Relaxed structures from a DFT study of In at the Σ5 (210)[001] symmetric tilt grain boundary in bcc Mo

They can include metastable forms and reference structures, such as a clean host or a free molecule. Learned potentials proposed many of the starting structures, and made any amorphous part.

A periodic cell (InMo145), relaxed in r2SCAN with the first 21 atoms held:
146
Lattice="12.6031 0 0 0 7.0453 0 0 0 26.1918" pbc="T T T"
Mo 9.452 1.679 0
Mo 4.401 1.765 0.131
Mo 6.965 1.769 0.29
Mo 2.405 4.184 1.033
Mo 5.536 4.225 1.046
Mo 8.645 4.182 1.039
Mo 11.814 4.15 1.012
Mo 0.781 6.439 1.406
Mo 10.29 6.401 1.434
Mo 7.126 6.347 1.508
Mo 3.927 6.376 1.476
Mo 11.779 6.347 24.684
Mo 2.375 6.376 24.716
Mo 5.52 6.439 24.786
Mo 8.614 6.401 24.758
Mo 0.765 4.225 25.146
Mo 3.897 4.184 25.158
Mo 7.091 4.15 25.18
Mo 10.26 4.182 25.152
Mo 11.94 1.769 25.902
Mo 1.901 1.765 26.061
Mo 11.823 1.417 2.27
Mo 2.429 1.409 2.371
Mo 8.666 1.39 2.444
Mo 5.53 1.387 2.481
Mo 0.815 3.527 3.028
Mo 10.245 3.524 3.038
Mo 3.974 3.537 3.072
Mo 7.094 3.525 3.083
Mo 2.38 5.665 3.7
Mo 5.526 5.655 3.737
Mo 8.684 5.653 3.712
Mo 11.839 5.666 3.659
Mo 0.805 0.696 4.409
Mo 3.947 0.697 4.446
Mo 10.269 0.687 4.415
Mo 7.104 0.694 4.461
Mo 2.377 2.832 5.145
Mo 11.834 2.828 5.102
Mo 5.522 2.836 5.19
Mo 8.68 2.83 5.151
Mo 0.806 4.931 5.811
Mo 7.099 4.939 5.847
Mo 10.258 4.937 5.812
Mo 3.949 4.946 5.853
Mo 2.372 7.043 6.543
Mo 8.679 7.044 6.536
Mo 11.837 7.044 6.504
Mo 5.519 0 6.571
Mo 0.803 2.107 7.243
Mo 10.256 2.101 7.223
Mo 3.945 2.116 7.262
Mo 7.098 2.109 7.269
Mo 2.375 4.213 7.937
Mo 8.678 4.212 7.919
Mo 11.832 4.208 7.895
Mo 5.523 4.215 7.961
Mo 0.8 6.349 8.631
Mo 10.252 6.356 8.626
Mo 3.947 6.362 8.694
Mo 7.096 6.354 8.657
Mo 2.357 1.384 9.396
Mo 5.536 1.388 9.417
Mo 8.681 1.385 9.371
Mo 11.821 1.384 9.355
Mo 0.763 3.516 10.012
Mo 3.942 3.522 10.047
Mo 7.126 3.521 10.032
Mo 10.249 3.517 9.996
Mo 8.694 5.658 10.636
Mo 11.812 5.656 10.615
Mo 2.265 5.602 10.706
Mo 5.628 5.6 10.73
Mo 0.842 0.674 11.617
Mo 7.04 0.663 11.639
Mo 10.246 0.707 11.587
In 3.944 0.599 11.974
Mo 11.797 2.84 12.048
Mo 8.697 2.838 12.051
Mo 2.302 2.967 12.074
Mo 5.577 2.977 12.085
Mo 10.274 5.261 12.785
Mo 0.175 5.329 13.026
Mo 7.774 5.31 13.061
Mo 2.651 5.26 13.293
Mo 5.295 5.28 13.33
Mo 0.811 2.875 14.139
Mo 10.234 2.893 14.115
Mo 3.943 2.854 14.152
Mo 7.064 2.867 14.152
Mo 8.704 0.625 14.525
Mo 11.77 0.621 14.509
Mo 2.302 0.707 14.676
Mo 5.568 0.708 14.693
Mo 10.23 5.626 15.36
Mo 0.816 5.656 15.508
Mo 7.061 5.655 15.533
Mo 3.939 5.696 15.581
Mo 8.646 3.523 16.148
Mo 11.817 3.527 16.132
Mo 2.378 3.543 16.175
Mo 5.491 3.542 16.19
Mo 0.781 1.401 16.803
Mo 7.081 1.397 16.831
Mo 10.23 1.38 16.767
Mo 3.934 1.414 16.86
Mo 8.664 6.357 17.53
Mo 11.799 6.361 17.511
Mo 2.354 6.361 17.562
Mo 5.511 6.357 17.579
Mo 0.777 4.224 18.245
Mo 10.23 4.223 18.218
Mo 3.935 4.228 18.295
Mo 7.086 4.222 18.279
Mo 2.353 2.119 18.946
Mo 8.654 2.117 18.938
Mo 11.797 2.12 18.917
Mo 5.511 2.117 18.966
Mo 0.771 0.011 19.631
Mo 10.221 0.006 19.619
Mo 3.936 0.01 19.68
Mo 7.085 0.009 19.677
Mo 11.799 4.95 20.335
Mo 2.353 4.949 20.367
Mo 5.511 4.942 20.391
Mo 8.655 4.944 20.362
Mo 0.769 2.841 21.013
Mo 10.223 2.839 21.012
Mo 3.928 2.84 21.069
Mo 7.079 2.837 21.079
Mo 11.796 0.7 21.731
Mo 2.357 0.7 21.757
Mo 5.507 0.7 21.794
Mo 8.644 0.698 21.765
Mo 0.773 5.659 22.459
Mo 3.93 5.667 22.506
Mo 7.077 5.674 22.527
Mo 10.223 5.66 22.465
Mo 2.33 3.536 23.132
Mo 8.667 3.533 23.145
Mo 11.813 3.532 23.104
Mo 5.496 3.529 23.167
Mo 0.769 1.389 23.713
Mo 10.242 1.398 23.738
Mo 3.873 1.409 23.828
Mo 7.087 1.424 23.916

A periodic cell (InMo145), relaxed in r2SCAN with the first 21 atoms held:
146
Lattice="12.6031 0 0 0 7.0453 0 0 0 26.1918" pbc="T T T"
Mo 9.452 1.679 0
Mo 4.401 1.765 0.131
Mo 6.965 1.769 0.29
Mo 2.405 4.184 1.033
Mo 5.536 4.225 1.046
Mo 8.645 4.182 1.039
Mo 11.814 4.15 1.012
Mo 0.781 6.439 1.406
Mo 10.29 6.401 1.434
Mo 7.126 6.347 1.508
Mo 3.927 6.376 1.476
Mo 11.779 6.347 24.684
Mo 2.375 6.376 24.716
Mo 5.52 6.439 24.786
Mo 8.614 6.401 24.758
Mo 0.765 4.225 25.146
Mo 3.897 4.184 25.158
Mo 7.091 4.15 25.18
Mo 10.26 4.182 25.152
Mo 11.94 1.769 25.902
Mo 1.901 1.765 26.061
Mo 11.82 1.418 2.272
Mo 2.428 1.404 2.362
Mo 5.533 1.386 2.482
Mo 8.662 1.393 2.451
Mo 0.813 3.524 3.026
Mo 10.242 3.525 3.041
Mo 3.977 3.532 3.064
Mo 7.096 3.528 3.09
Mo 2.381 5.662 3.692
Mo 5.532 5.654 3.737
Mo 8.683 5.653 3.721
Mo 11.835 5.666 3.659
Mo 0.801 0.692 4.397
Mo 3.949 0.696 4.447
Mo 10.264 0.691 4.426
Mo 7.107 0.693 4.462
Mo 2.376 2.83 5.125
Mo 11.829 2.829 5.102
Mo 5.53 2.834 5.19
Mo 8.679 2.83 5.172
Mo 0.802 4.937 5.805
Mo 3.955 4.938 5.836
Mo 10.254 4.931 5.819
Mo 7.107 4.946 5.864
Mo 2.377 0 6.522
Mo 11.827 0 6.502
Mo 5.528 7.044 6.571
Mo 8.684 7.043 6.559
Mo 0.799 2.103 7.217
Mo 10.253 2.106 7.25
Mo 3.951 2.11 7.263
Mo 7.103 2.114 7.27
Mo 2.376 4.212 7.909
Mo 8.68 4.213 7.949
Mo 11.829 4.211 7.895
Mo 5.529 4.214 7.962
Mo 10.254 6.349 8.636
Mo 0.798 6.357 8.621
Mo 3.954 6.352 8.651
Mo 7.102 6.363 8.7
Mo 2.368 1.385 9.365
Mo 5.511 1.386 9.417
Mo 8.694 1.387 9.404
Mo 11.833 1.384 9.353
Mo 0.792 3.518 9.992
Mo 3.916 3.52 10.029
Mo 10.28 3.517 10.016
Mo 7.101 3.522 10.052
Mo 2.354 5.656 10.627
Mo 11.84 5.66 10.621
Mo 5.424 5.596 10.736
Mo 8.785 5.605 10.707
Mo 0.801 0.709 11.58
Mo 4 0.664 11.636
Mo 10.198 0.668 11.621
In 7.089 0.599 11.977
Mo 2.338 2.847 12.05
Mo 11.843 2.832 12.044
Mo 5.458 2.978 12.085
Mo 8.736 2.964 12.077
Mo 0.758 5.265 12.782
Mo 10.848 5.299 13.028
Mo 3.248 5.33 13.059
Mo 5.723 5.273 13.343
Mo 8.366 5.262 13.284
Mo 0.784 2.895 14.111
Mo 3.957 2.871 14.148
Mo 10.209 2.866 14.146
Mo 7.08 2.852 14.154
Mo 2.312 0.627 14.521
Mo 11.846 0.617 14.507
Mo 5.446 0.712 14.692
Mo 8.71 0.7 14.683
Mo 0.779 5.627 15.357
Mo 3.951 5.659 15.533
Mo 10.194 5.651 15.508
Mo 7.077 5.695 15.585
Mo 2.361 3.527 16.138
Mo 11.792 3.526 16.133
Mo 5.518 3.542 16.189
Mo 8.629 3.54 16.182
Mo 0.772 1.382 16.76
Mo 3.926 1.401 16.825
Mo 10.222 1.397 16.812
Mo 7.073 1.413 16.865
Mo 2.341 6.361 17.522
Mo 11.808 6.36 17.51
Mo 5.499 6.358 17.58
Mo 8.651 6.357 17.572
Mo 0.775 4.223 18.21
Mo 3.924 4.225 18.269
Mo 7.073 4.226 18.304
Mo 10.227 4.223 18.252
Mo 2.346 2.122 18.926
Mo 11.801 2.118 18.919
Mo 5.495 2.118 18.965
Mo 8.648 2.117 18.957
Mo 0.774 0.008 19.609
Mo 10.224 0.008 19.641
Mo 3.919 0.011 19.661
Mo 7.07 0.009 19.696
Mo 11.803 4.949 20.335
Mo 2.348 4.95 20.349
Mo 5.498 4.943 20.391
Mo 8.65 4.943 20.38
Mo 0.771 2.841 20.996
Mo 10.223 2.838 21.03
Mo 3.918 2.839 21.057
Mo 7.069 2.838 21.092
Mo 2.351 0.702 21.747
Mo 11.8 0.699 21.73
Mo 5.496 0.7 21.794
Mo 8.638 0.698 21.777
Mo 0.773 5.659 22.449
Mo 3.922 5.669 22.496
Mo 7.069 5.673 22.537
Mo 10.222 5.661 22.474
Mo 2.328 3.539 23.124
Mo 11.813 3.532 23.104
Mo 5.489 3.529 23.168
Mo 8.664 3.531 23.153
Mo 0.767 1.39 23.709
Mo 10.242 1.398 23.742
Mo 3.868 1.41 23.823
Mo 7.08 1.423 23.921

A periodic cell (InMo145), relaxed in r2SCAN with the first 21 atoms held:
146
Lattice="12.6031 0 0 0 7.0453 0 0 0 26.1918" pbc="T T T"
Mo 9.452 1.679 0
Mo 4.401 1.765 0.131
Mo 6.965 1.769 0.29
Mo 2.405 4.184 1.033
Mo 5.536 4.225 1.046
Mo 8.645 4.182 1.039
Mo 11.814 4.15 1.012
Mo 0.781 6.439 1.406
Mo 10.29 6.401 1.434
Mo 7.126 6.347 1.508
Mo 3.927 6.376 1.476
Mo 11.779 6.347 24.684
Mo 2.375 6.376 24.716
Mo 5.52 6.439 24.786
Mo 8.614 6.401 24.758
Mo 0.765 4.225 25.146
Mo 3.897 4.184 25.158
Mo 7.091 4.15 25.18
Mo 10.26 4.182 25.152
Mo 11.94 1.769 25.902
Mo 1.901 1.765 26.061
Mo 11.816 1.423 2.281
Mo 2.424 1.406 2.361
Mo 5.532 1.384 2.473
Mo 8.667 1.394 2.452
Mo 0.809 3.526 3.028
Mo 3.974 3.531 3.061
Mo 7.098 3.525 3.083
Mo 10.244 3.533 3.05
Mo 2.374 5.664 3.689
Mo 5.532 5.654 3.728
Mo 8.688 5.656 3.723
Mo 11.832 5.669 3.668
Mo 0.795 0.697 4.408
Mo 3.944 0.692 4.432
Mo 10.266 0.693 4.427
Mo 7.11 0.696 4.462
Mo 2.37 2.831 5.122
Mo 11.827 2.832 5.123
Mo 5.529 2.836 5.168
Mo 8.686 2.831 5.174
Mo 0.794 4.933 5.809
Mo 3.949 4.945 5.828
Mo 7.112 4.939 5.847
Mo 10.259 4.941 5.838
Mo 2.364 0 6.519
Mo 5.531 0.002 6.547
Mo 11.829 0 6.524
Mo 8.69 7.042 6.563
Mo 0.793 2.108 7.241
Mo 3.946 2.105 7.233
Mo 7.108 2.11 7.271
Mo 10.256 2.114 7.252
Mo 2.369 4.211 7.902
Mo 5.53 4.213 7.93
Mo 11.827 4.213 7.925
Mo 8.685 4.213 7.954
Mo 0.795 6.35 8.628
Mo 3.948 6.36 8.636
Mo 7.108 6.354 8.659
Mo 10.253 6.361 8.682
Mo 2.375 1.385 9.361
Mo 5.519 1.387 9.381
Mo 8.665 1.384 9.41
Mo 11.84 1.386 9.384
Mo 0.824 3.518 10.009
Mo 3.939 3.521 10.004
Mo 7.069 3.522 10.033
Mo 10.252 3.52 10.038
Mo 2.382 5.659 10.62
Mo 5.503 5.657 10.639
Mo 8.58 5.594 10.736
Mo 11.931 5.608 10.692
Mo 0.744 0.678 11.612
Mo 3.954 0.709 11.596
Mo 7.152 0.666 11.642
In 10.238 0.604 11.97
Mo 2.386 2.837 12.047
Mo 5.488 2.854 12.056
Mo 8.611 2.983 12.085
Mo 11.885 2.966 12.069
Mo 3.886 5.269 12.795
Mo 1.367 5.316 13.015
Mo 6.375 5.349 13.075
Mo 8.848 5.283 13.348
Mo 11.49 5.262 13.264
Mo 0.758 2.875 14.14
Mo 3.935 2.901 14.117
Mo 7.104 2.879 14.149
Mo 10.227 2.856 14.15
Mo 2.392 0.618 14.508
Mo 5.457 0.636 14.533
Mo 8.588 0.717 14.687
Mo 11.863 0.703 14.672
Mo 3.932 5.628 15.37
Mo 0.743 5.653 15.498
Mo 7.093 5.661 15.543
Mo 10.224 5.699 15.575
Mo 2.342 3.527 16.138
Mo 5.51 3.526 16.153
Mo 8.663 3.547 16.186
Mo 11.78 3.544 16.17
Mo 0.773 1.4 16.802
Mo 3.924 1.383 16.777
Mo 7.071 1.402 16.832
Mo 10.221 1.417 16.85
Mo 2.358 6.36 17.516
Mo 5.489 6.361 17.539
Mo 8.643 6.362 17.574
Mo 11.803 6.362 17.556
Mo 0.779 4.226 18.243
Mo 3.927 4.223 18.231
Mo 7.068 4.225 18.282
Mo 10.221 4.229 18.283
Mo 2.355 2.12 18.925
Mo 5.493 2.121 18.944
Mo 11.801 2.119 18.94
Mo 8.638 2.12 18.958
Mo 0.785 0.012 19.63
Mo 3.928 0.008 19.635
Mo 7.059 0.012 19.679
Mo 10.215 0.011 19.663
Mo 2.356 4.949 20.347
Mo 5.495 4.945 20.373
Mo 8.64 4.947 20.381
Mo 11.803 4.95 20.355
Mo 0.776 2.842 21.011
Mo 3.922 2.839 21.038
Mo 10.216 2.842 21.044
Mo 7.062 2.839 21.08
Mo 2.358 0.702 21.747
Mo 11.798 0.7 21.742
Mo 5.494 0.703 21.782
Mo 8.63 0.699 21.778
Mo 0.777 5.661 22.458
Mo 3.925 5.668 22.485
Mo 7.064 5.676 22.528
Mo 10.218 5.661 22.485
Mo 2.331 3.54 23.123
Mo 11.813 3.53 23.112
Mo 5.489 3.534 23.158
Mo 8.66 3.532 23.154
Mo 0.77 1.39 23.713
Mo 10.239 1.399 23.746
Mo 3.872 1.41 23.818
Mo 7.079 1.426 23.917

A periodic cell (InMo145), relaxed in r2SCAN with the first 21 atoms held:
146
Lattice="12.6031 0 0 0 7.0453 0 0 0 26.1918" pbc="T T T"
Mo 9.452 1.679 0
Mo 4.401 1.765 0.131
Mo 6.965 1.769 0.29
Mo 2.405 4.184 1.033
Mo 5.536 4.225 1.046
Mo 8.645 4.182 1.039
Mo 11.814 4.15 1.012
Mo 0.781 6.439 1.406
Mo 10.29 6.401 1.434
Mo 7.126 6.347 1.508
Mo 3.927 6.376 1.476
Mo 11.779 6.347 24.684
Mo 2.375 6.376 24.716
Mo 5.52 6.439 24.786
Mo 8.614 6.401 24.758
Mo 0.765 4.225 25.146
Mo 3.897 4.184 25.158
Mo 7.091 4.15 25.18
Mo 10.26 4.182 25.152
Mo 11.94 1.769 25.902
Mo 1.901 1.765 26.061
Mo 11.822 1.421 2.28
Mo 2.424 1.409 2.37
Mo 8.667 1.389 2.443
Mo 5.53 1.384 2.473
Mo 0.812 3.532 3.037
Mo 10.246 3.527 3.04
Mo 3.971 3.533 3.064
Mo 7.095 3.522 3.079
Mo 2.372 5.665 3.7
Mo 5.526 5.654 3.727
Mo 8.688 5.653 3.711
Mo 11.838 5.669 3.668
Mo 0.8 0.697 4.409
Mo 3.941 0.697 4.445
Mo 7.106 0.69 4.447
Mo 10.271 0.693 4.426
Mo 2.368 2.834 5.147
Mo 11.834 2.831 5.123
Mo 5.521 2.835 5.168
Mo 8.684 2.83 5.15
Mo 0.799 4.941 5.829
Mo 3.939 4.939 5.835
Mo 7.103 4.944 5.838
Mo 10.263 4.932 5.818
Mo 5.513 0.002 6.546
Mo 2.363 7.044 6.544
Mo 8.69 7.043 6.536
Mo 11.833 7.043 6.525
Mo 0.795 2.113 7.244
Mo 7.1 2.104 7.24
Mo 3.937 2.11 7.263
Mo 10.261 2.107 7.25
Mo 2.366 4.215 7.94
Mo 5.519 4.213 7.927
Mo 8.682 4.21 7.916
Mo 11.83 4.211 7.926
Mo 7.096 6.361 8.641
Mo 10.255 6.35 8.637
Mo 0.793 6.36 8.676
Mo 3.938 6.353 8.65
Mo 2.38 1.385 9.4
Mo 5.523 1.387 9.38
Mo 8.67 1.385 9.371
Mo 11.812 1.385 9.387
Mo 0.788 3.518 10.033
Mo 3.968 3.521 10.026
Mo 7.095 3.521 10.007
Mo 10.215 3.518 10.016
Mo 5.536 5.66 10.64
Mo 8.657 5.657 10.623
Mo 2.469 5.6 10.72
Mo 11.72 5.603 10.702
Mo 3.882 0.668 11.632
Mo 7.087 0.71 11.599
Mo 10.295 0.678 11.623
In 0.792 0.604 11.968
Mo 5.541 2.846 12.053
Mo 8.644 2.845 12.054
Mo 2.421 2.982 12.078
Mo 11.751 2.971 12.073
Mo 7.123 5.265 12.797
Mo 9.631 5.341 13.028
Mo 4.625 5.33 13.065
Mo 2.144 5.282 13.323
Mo 12.102 5.269 13.288
Mo 0.788 2.86 14.147
Mo 3.91 2.875 14.147
Mo 7.078 2.899 14.121
Mo 10.258 2.883 14.142
Mo 5.55 0.633 14.527
Mo 8.615 0.626 14.52
Mo 2.417 0.712 14.682
Mo 11.745 0.712 14.671
Mo 7.077 5.63 15.37
Mo 3.91 5.658 15.532
Mo 10.26 5.659 15.511
Mo 0.782 5.702 15.572
Mo 8.661 3.528 16.144
Mo 2.338 3.548 16.179
Mo 5.493 3.526 16.153
Mo 11.824 3.548 16.172
Mo 0.777 1.42 16.844
Mo 3.933 1.401 16.824
Mo 7.078 1.382 16.784
Mo 10.225 1.402 16.809
Mo 5.514 6.359 17.536
Mo 8.642 6.361 17.527
Mo 2.358 6.364 17.564
Mo 11.799 6.365 17.557
Mo 7.078 4.223 18.24
Mo 0.779 4.232 18.275
Mo 3.938 4.225 18.27
Mo 10.221 4.228 18.253
Mo 2.36 2.12 18.949
Mo 5.508 2.119 18.945
Mo 8.641 2.122 18.934
Mo 11.795 2.121 18.94
Mo 10.207 0.012 19.641
Mo 0.778 0.013 19.654
Mo 3.944 0.011 19.66
Mo 7.074 0.009 19.652
Mo 5.509 4.944 20.372
Mo 8.642 4.947 20.361
Mo 2.36 4.95 20.368
Mo 11.795 4.952 20.355
Mo 0.773 2.846 21.026
Mo 10.213 2.842 21.029
Mo 3.932 2.839 21.058
Mo 7.072 2.84 21.059
Mo 11.794 0.7 21.742
Mo 2.361 0.701 21.759
Mo 5.507 0.703 21.782
Mo 8.633 0.701 21.765
Mo 0.776 5.66 22.47
Mo 3.932 5.67 22.497
Mo 7.071 5.673 22.515
Mo 10.216 5.663 22.474
Mo 2.333 3.537 23.132
Mo 8.662 3.535 23.144
Mo 11.811 3.531 23.113
Mo 5.495 3.533 23.159
Mo 0.768 1.39 23.718
Mo 10.238 1.399 23.743
Mo 3.875 1.409 23.825
Mo 7.084 1.424 23.908

A periodic cell (InMo145), relaxed in r2SCAN with the first 21 atoms held:
146
Lattice="12.6031 0 0 0 7.0453 0 0 0 26.1918" pbc="T T T"
Mo 9.452 1.679 0
Mo 4.401 1.765 0.131
Mo 6.965 1.769 0.29
Mo 2.405 4.184 1.033
Mo 5.536 4.225 1.046
Mo 8.645 4.182 1.039
Mo 11.814 4.15 1.012
Mo 0.781 6.439 1.406
Mo 10.29 6.401 1.434
Mo 7.126 6.347 1.508
Mo 3.927 6.376 1.476
Mo 11.779 6.347 24.684
Mo 2.375 6.376 24.716
Mo 5.52 6.439 24.786
Mo 8.614 6.401 24.758
Mo 0.765 4.225 25.146
Mo 3.897 4.184 25.158
Mo 7.091 4.15 25.18
Mo 10.26 4.182 25.152
Mo 11.94 1.769 25.902
Mo 1.901 1.765 26.061
Mo 11.819 1.42 2.272
Mo 2.429 1.407 2.365
Mo 8.661 1.393 2.449
Mo 5.532 1.387 2.481
Mo 0.813 3.524 3.02
Mo 10.241 3.527 3.038
Mo 3.976 3.535 3.068
Mo 7.094 3.527 3.085
Mo 2.38 5.664 3.692
Mo 5.529 5.657 3.738
Mo 8.681 5.655 3.718
Mo 11.835 5.668 3.654
Mo 0.802 0.694 4.394
Mo 3.948 0.697 4.442
Mo 10.264 0.691 4.414
Mo 7.103 0.698 4.465
Mo 2.378 2.832 5.128
Mo 11.829 2.83 5.096
Mo 5.527 2.839 5.193
Mo 8.677 2.834 5.164
Mo 0.802 4.934 5.795
Mo 3.953 4.946 5.842
Mo 10.253 4.938 5.813
Mo 7.101 4.944 5.853
Mo 2.376 0 6.527
Mo 11.829 0.002 6.494
Mo 5.527 0.002 6.578
Mo 8.675 0.001 6.552
Mo 0.8 2.107 7.22
Mo 10.25 2.105 7.233
Mo 3.951 2.11 7.259
Mo 7.097 2.116 7.28
Mo 2.38 4.208 7.909
Mo 8.675 4.214 7.943
Mo 11.824 4.208 7.876
Mo 5.528 4.219 7.983
Mo 0.794 6.346 8.594
Mo 10.236 6.357 8.621
Mo 3.956 6.36 8.664
Mo 7.095 6.358 8.68
Mo 11.826 1.391 9.335
Mo 2.366 1.378 9.367
Mo 5.523 1.383 9.428
Mo 8.674 1.394 9.389
Mo 0.787 3.519 9.987
Mo 3.935 3.518 10.041
Mo 10.266 3.516 10.005
Mo 7.106 3.529 10.06
Mo 2.357 5.642 10.623
Mo 11.817 5.665 10.557
Mo 8.711 5.648 10.689
Mo 5.524 5.628 10.817
Mo 0.807 0.719 11.512
Mo 10.202 0.686 11.611
Mo 7.066 0.631 11.679
Mo 3.981 0.655 11.686
Mo 2.345 2.847 12.043
Mo 11.832 2.796 12.032
Mo 5.505 2.914 12.08
Mo 8.704 2.878 12.057
In 0.634 5.228 12.826
Mo 10.548 5.273 12.889
Mo 3.267 5.396 13.07
Mo 8.138 5.315 13.192
Mo 5.655 5.296 13.401
Mo 0.792 2.769 14.144
Mo 7.071 2.84 14.141
Mo 3.95 2.903 14.142
Mo 10.213 2.888 14.13
Mo 11.799 0.641 14.573
Mo 2.349 0.68 14.633
Mo 5.494 0.719 14.603
Mo 8.672 0.674 14.558
Mo 10.185 5.643 15.441
Mo 0.8 5.636 15.497
Mo 3.947 5.673 15.556
Mo 7.087 5.67 15.598
Mo 11.799 3.526 16.147
Mo 2.363 3.536 16.164
Mo 5.515 3.534 16.192
Mo 8.635 3.518 16.166
Mo 0.772 1.395 16.81
Mo 3.92 1.411 16.828
Mo 7.077 1.401 16.845
Mo 10.235 1.384 16.789
Mo 2.341 6.361 17.548
Mo 11.81 6.35 17.515
Mo 5.503 6.364 17.575
Mo 8.662 6.358 17.551
Mo 0.776 4.22 18.244
Mo 10.225 4.22 18.237
Mo 3.931 4.223 18.279
Mo 7.079 4.216 18.302
Mo 2.353 2.116 18.939
Mo 8.649 2.112 18.947
Mo 11.8 2.111 18.923
Mo 5.505 2.114 18.967
Mo 0.775 0.005 19.628
Mo 10.222 0.005 19.634
Mo 3.929 0.009 19.669
Mo 7.077 0.005 19.687
Mo 11.801 4.945 20.339
Mo 2.353 4.947 20.36
Mo 5.504 4.942 20.389
Mo 8.652 4.941 20.372
Mo 0.771 2.837 21.013
Mo 10.221 2.838 21.026
Mo 3.924 2.839 21.064
Mo 7.074 2.833 21.087
Mo 11.798 0.696 21.735
Mo 2.354 0.699 21.756
Mo 5.502 0.698 21.795
Mo 8.639 0.695 21.771
Mo 0.773 5.657 22.457
Mo 3.926 5.667 22.503
Mo 7.073 5.67 22.532
Mo 10.222 5.659 22.475
Mo 2.329 3.536 23.13
Mo 11.814 3.529 23.107
Mo 5.492 3.527 23.167
Mo 8.666 3.529 23.151
Mo 0.768 1.386 23.716
Mo 10.242 1.396 23.742
Mo 3.872 1.408 23.826
Mo 7.083 1.421 23.92

A periodic cell (InMo145), relaxed in r2SCAN with the first 21 atoms held:
146
Lattice="12.6031 0 0 0 7.0453 0 0 0 26.1918" pbc="T T T"
Mo 9.452 1.679 0
Mo 4.401 1.765 0.131
Mo 6.965 1.769 0.29
Mo 2.405 4.184 1.033
Mo 5.536 4.225 1.046
Mo 8.645 4.182 1.039
Mo 11.814 4.15 1.012
Mo 0.781 6.439 1.406
Mo 10.29 6.401 1.434
Mo 7.126 6.347 1.508
Mo 3.927 6.376 1.476
Mo 11.779 6.347 24.684
Mo 2.375 6.376 24.716
Mo 5.52 6.439 24.786
Mo 8.614 6.401 24.758
Mo 0.765 4.225 25.146
Mo 3.897 4.184 25.158
Mo 7.091 4.15 25.18
Mo 10.26 4.182 25.152
Mo 11.94 1.769 25.902
Mo 1.901 1.765 26.061
Mo 11.818 1.419 2.271
Mo 2.428 1.408 2.368
Mo 8.661 1.393 2.447
Mo 5.53 1.386 2.481
Mo 0.814 3.527 3.025
Mo 10.243 3.525 3.034
Mo 3.976 3.535 3.067
Mo 7.094 3.528 3.086
Mo 2.381 5.666 3.696
Mo 5.529 5.656 3.74
Mo 8.681 5.654 3.714
Mo 11.837 5.667 3.655
Mo 0.804 0.695 4.396
Mo 3.949 0.699 4.449
Mo 10.265 0.689 4.412
Mo 7.103 0.695 4.459
Mo 2.379 2.836 5.137
Mo 11.831 2.829 5.095
Mo 5.525 2.839 5.193
Mo 8.676 2.83 5.156
Mo 0.806 4.938 5.804
Mo 3.952 4.944 5.842
Mo 10.257 4.934 5.803
Mo 7.101 4.946 5.854
Mo 2.378 0.004 6.535
Mo 8.678 0 6.543
Mo 11.833 0.001 6.495
Mo 5.518 0.003 6.579
Mo 0.803 2.106 7.224
Mo 10.254 2.106 7.228
Mo 3.947 2.117 7.272
Mo 7.094 2.111 7.269
Mo 2.377 4.215 7.931
Mo 8.673 4.209 7.921
Mo 11.834 4.208 7.875
Mo 5.523 4.219 7.983
Mo 10.255 6.345 8.6
Mo 0.813 6.356 8.615
Mo 3.951 6.356 8.674
Mo 7.09 6.361 8.671
Mo 11.824 1.391 9.335
Mo 2.372 1.393 9.379
Mo 5.52 1.382 9.43
Mo 8.678 1.38 9.376
Mo 0.773 3.516 9.998
Mo 7.105 3.521 10.05
Mo 10.254 3.519 9.992
Mo 3.935 3.527 10.055
Mo 8.691 5.643 10.632
Mo 11.83 5.666 10.558
Mo 2.335 5.648 10.681
Mo 5.522 5.629 10.818
Mo 10.229 0.718 11.517
Mo 0.838 0.69 11.604
Mo 3.973 0.634 11.672
Mo 7.059 0.653 11.696
Mo 8.695 2.845 12.049
Mo 11.81 2.798 12.033
Mo 2.331 2.884 12.051
Mo 5.526 2.914 12.081
In 10.418 5.229 12.837
Mo 0.505 5.282 12.876
Mo 7.78 5.373 13.074
Mo 2.911 5.328 13.18
Mo 5.39 5.294 13.404
Mo 3.951 2.845 14.137
Mo 10.233 2.766 14.149
Mo 0.807 2.894 14.124
Mo 7.072 2.892 14.149
Mo 2.345 0.675 14.547
Mo 11.827 0.64 14.572
Mo 5.521 0.718 14.606
Mo 8.67 0.679 14.639
Mo 0.83 5.643 15.431
Mo 10.21 5.633 15.505
Mo 3.931 5.67 15.594
Mo 7.07 5.673 15.559
Mo 11.812 3.525 16.149
Mo 2.376 3.52 16.157
Mo 5.497 3.533 16.193
Mo 8.647 3.533 16.172
Mo 0.77 1.387 16.78
Mo 3.933 1.402 16.838
Mo 7.091 1.407 16.836
Mo 10.231 1.391 16.818
Mo 2.346 6.36 17.541
Mo 11.8 6.352 17.515
Mo 5.509 6.363 17.575
Mo 8.667 6.355 17.558
Mo 0.781 4.22 18.228
Mo 3.933 4.217 18.291
Mo 7.081 4.22 18.289
Mo 10.231 4.218 18.253
Mo 2.354 2.114 18.936
Mo 11.802 2.111 18.924
Mo 5.503 2.113 18.967
Mo 8.65 2.113 18.95
Mo 0.776 0.005 19.624
Mo 10.223 0.003 19.639
Mo 3.929 0.006 19.671
Mo 7.079 0.007 19.687
Mo 11.802 4.946 20.338
Mo 2.351 4.945 20.358
Mo 5.505 4.941 20.389
Mo 8.652 4.94 20.374
Mo 0.774 2.839 21.008
Mo 10.223 2.835 21.031
Mo 3.925 2.834 21.065
Mo 7.074 2.837 21.086
Mo 11.8 0.697 21.735
Mo 2.355 0.697 21.753
Mo 5.502 0.696 21.794
Mo 8.64 0.696 21.774
Mo 0.775 5.657 22.458
Mo 3.927 5.664 22.501
Mo 7.073 5.671 22.534
Mo 10.224 5.659 22.473
Mo 2.329 3.533 23.128
Mo 11.813 3.53 23.106
Mo 5.493 3.527 23.167
Mo 8.665 3.53 23.152
Mo 0.769 1.387 23.714
Mo 10.242 1.395 23.744
Mo 3.873 1.406 23.827
Mo 7.083 1.422 23.919
